Relaxed structures: P-3m1 MgCl2(0001) on Fm-3m Li2Te(111)

7 cells of MgCl2(0001) on 4 of Li2Te(111), with [1-540] along [10-1]; the film is strained by −4.1% and −4.1% in the plane and +4.0% along its normal. The learned potential PET-MAD placed the film on the substrate, for up to three pairs of terminations. DFT then relaxed up to 6 Å on each side of the interface, with the rest of the substrate held and the rest of the film rigid, and the same atoms of each slab alone.

The interface (56 Cl, 40 Li, 28 Mg and 20 Te atoms), relaxed in r2SCAN+rVV10:
144
Lattice="9.1698 0 0 -4.5849 7.9413 0 0 0 53.76" pbc="T T F"
Li 2.299 1.327 6.889
Li 6.884 1.327 6.889
Li 0.007 5.297 6.889
Li 4.592 5.297 6.889
Te 0.005 2.649 7.556
Te 4.59 2.649 7.556
Te -2.288 6.619 7.556
Te 2.297 6.619 7.556
Li 0.007 0.005 8.522
Li 4.592 0.005 8.522
Li -2.285 3.975 8.522
Li 2.3 3.975 8.522
Li -0.001 2.646 10.368
Li 4.584 2.646 10.368
Li -2.293 6.617 10.368
Li 2.292 6.617 10.368
Te 0 0 11.306
Te 4.585 0 11.306
Te -2.292 3.971 11.306
Te 2.292 3.971 11.306
Li 2.292 1.324 12.241
Li 6.877 1.324 12.241
Li 0 5.294 12.241
Li 4.585 5.294 12.241
Li 0 0 14.113
Li 4.585 0 14.113
Li -2.292 3.971 14.113
Li 2.292 3.971 14.113
Te 2.292 1.324 15.049
Te 6.877 1.324 15.049
Te 0 5.294 15.049
Te 4.585 5.294 15.049
Li 0 2.647 15.985
Li 4.585 2.647 15.985
Li -2.292 6.618 15.985
Li 2.292 6.618 15.985
Li 2.292 1.324 17.857
Li 6.877 1.324 17.857
Li 0 5.294 17.857
Li 4.585 5.294 17.857
Te -0.001 2.646 18.774
Te 4.585 2.648 18.775
Te -2.294 6.618 18.774
Te 2.29 6.619 18.774
Li 4.582 0.002 19.72
Li 9.166 -0.001 19.72
Li -2.293 3.971 19.72
Li 2.29 3.972 19.715
Li 0 2.646 21.545
Li 4.581 2.649 21.546
Li -2.295 6.617 21.541
Li 2.287 6.615 21.545
Te 4.577 0.005 22.53
Te -2.289 3.97 22.53
Te 2.288 3.971 22.519
Te 4.578 7.935 22.53
Li 2.276 1.317 23.222
Li 6.872 1.324 23.184
Li -0.006 5.308 23.227
Li 4.591 5.288 23.221
Cl 1.667 0.556 26.2
Cl 4.917 1.683 26.209
Cl -0.964 2.807 26.207
Cl 5.55 5.087 26.201
Cl -0.314 6.184 26.198
Cl 2.95 7.337 26.208
Cl 2.302 3.942 26.275
Mg -0.32 0.919 27.618
Mg 6.23 3.184 27.62
Mg -2.284 6.59 27.611
Mg 0.993 7.724 27.619
Mg 2.964 2.056 27.669
Mg 0.336 4.311 27.666
Mg 3.603 5.459 27.669
Cl 3.615 0.146 29.048
Cl 6.886 1.295 29.046
Cl -1.643 4.702 29.047
Cl 4.931 6.979 29.048
Cl 0.984 2.414 29.076
Cl 4.283 3.566 29.077
Cl 1.635 5.846 29.076
Cl 1.647 0.538 32.14
Cl 4.922 1.673 32.14
Cl -0.973 2.807 32.14
Cl 2.302 3.942 32.14
Cl 5.577 5.076 32.14
Cl -0.318 6.211 32.14
Cl 2.957 7.345 32.14
Mg -0.318 0.916 33.562
Mg 2.957 2.051 33.562
Mg 6.232 3.185 33.562
Mg 0.337 4.32 33.562
Mg 3.612 5.454 33.562
Mg -2.283 6.589 33.562
Mg 0.992 7.723 33.562
Cl 3.612 0.16 34.983
Cl 6.887 1.295 34.983
Cl 0.992 2.429 34.983
Cl 4.267 3.564 34.983
Cl -1.628 4.698 34.983
Cl 1.647 5.833 34.983
Cl 4.922 6.967 34.983
Cl 1.647 0.538 38.222
Cl 4.922 1.673 38.222
Cl -0.973 2.807 38.222
Cl 2.302 3.942 38.222
Cl 5.577 5.076 38.222
Cl -0.318 6.211 38.222
Cl 2.957 7.345 38.222
Mg -0.318 0.916 39.643
Mg 2.957 2.051 39.643
Mg 6.232 3.185 39.643
Mg 0.337 4.32 39.643
Mg 3.612 5.454 39.643
Mg -2.283 6.589 39.643
Mg 0.992 7.723 39.643
Cl 3.612 0.16 41.064
Cl 6.887 1.295 41.064
Cl 0.992 2.429 41.064
Cl 4.267 3.564 41.064
Cl -1.628 4.698 41.064
Cl 1.647 5.833 41.064
Cl 4.922 6.967 41.064
Cl 1.658 0.543 44.15
Cl 4.933 1.678 44.15
Cl -0.962 2.812 44.15
Cl 2.313 3.947 44.15
Cl 5.588 5.081 44.15
Cl -0.307 6.216 44.15
Cl 2.968 7.35 44.15
Mg -0.309 0.922 45.572
Mg 2.966 2.057 45.572
Mg 6.241 3.191 45.572
Mg 0.346 4.326 45.572
Mg 3.621 5.46 45.572
Mg -2.274 6.595 45.572
Mg 1.001 7.729 45.572
Cl 3.622 0.164 47.004
Cl 6.896 1.299 47.004
Cl 1.002 2.433 47.004
Cl 4.277 3.568 47.004
Cl -1.618 4.702 47.004
Cl 1.657 5.837 47.004
Cl 4.931 6.971 47.004

The strained slab of P-3m1 MgCl2(0001) alone (56 Cl and 28 Mg atoms), relaxed in r2SCAN+rVV10:
84
Lattice="9.1698 0 0 -4.5849 7.9413 0 0 0 34.56" pbc="T T F"
Cl 1.647 0.535 6.874
Cl 4.924 1.67 6.876
Cl -0.971 2.804 6.875
Cl 2.303 3.937 6.874
Cl 5.581 5.072 6.875
Cl -0.315 6.206 6.875
Cl 2.961 7.341 6.875
Mg -0.316 0.915 8.304
Mg 2.958 2.049 8.304
Mg 6.234 3.184 8.305
Mg 0.339 4.318 8.304
Mg 3.614 5.452 8.303
Mg -2.282 6.587 8.303
Mg 0.994 7.722 8.303
Cl 3.615 0.156 9.724
Cl 6.889 1.292 9.724
Cl 0.995 2.428 9.725
Cl 4.269 3.561 9.725
Cl -1.625 4.696 9.726
Cl 1.65 5.83 9.724
Cl 4.924 6.964 9.723
Cl 1.649 0.536 12.822
Cl 4.924 1.671 12.822
Cl -0.971 2.805 12.822
Cl 2.304 3.94 12.822
Cl 5.579 5.074 12.822
Cl -0.316 6.208 12.822
Cl 2.959 7.343 12.822
Mg -0.316 0.914 14.243
Mg 2.959 2.049 14.243
Mg 6.234 3.183 14.243
Mg 0.339 4.318 14.243
Mg 3.614 5.452 14.243
Mg -2.281 6.587 14.243
Mg 0.994 7.721 14.243
Cl 3.614 0.158 15.665
Cl 6.889 1.292 15.665
Cl 0.994 2.427 15.665
Cl 4.269 3.561 15.665
Cl -1.626 4.696 15.665
Cl 1.649 5.83 15.665
Cl 4.924 6.965 15.665
Cl 1.649 0.536 18.903
Cl 4.924 1.671 18.903
Cl -0.971 2.805 18.903
Cl 2.304 3.94 18.903
Cl 5.579 5.074 18.903
Cl -0.316 6.208 18.903
Cl 2.959 7.343 18.903
Mg -0.316 0.914 20.325
Mg 2.959 2.049 20.325
Mg 6.234 3.183 20.325
Mg 0.339 4.318 20.325
Mg 3.614 5.452 20.325
Mg -2.281 6.587 20.325
Mg 0.994 7.721 20.325
Cl 3.614 0.158 21.746
Cl 6.889 1.292 21.746
Cl 0.994 2.427 21.746
Cl 4.269 3.561 21.746
Cl -1.626 4.696 21.746
Cl 1.649 5.83 21.746
Cl 4.924 6.965 21.746
Cl 1.66 0.541 24.831
Cl 4.935 1.676 24.831
Cl -0.96 2.81 24.831
Cl 2.315 3.945 24.831
Cl 5.59 5.079 24.831
Cl -0.305 6.214 24.831
Cl 2.97 7.348 24.831
Mg -0.307 0.92 26.253
Mg 2.968 2.055 26.253
Mg 6.243 3.189 26.253
Mg 0.348 4.324 26.253
Mg 3.623 5.458 26.253
Mg -2.272 6.593 26.253
Mg 1.003 7.727 26.253
Cl 3.623 0.162 27.686
Cl 6.898 1.296 27.686
Cl 1.004 2.431 27.686
Cl 4.278 3.566 27.686
Cl -1.616 4.7 27.686
Cl 1.659 5.834 27.686
Cl 4.933 6.969 27.686
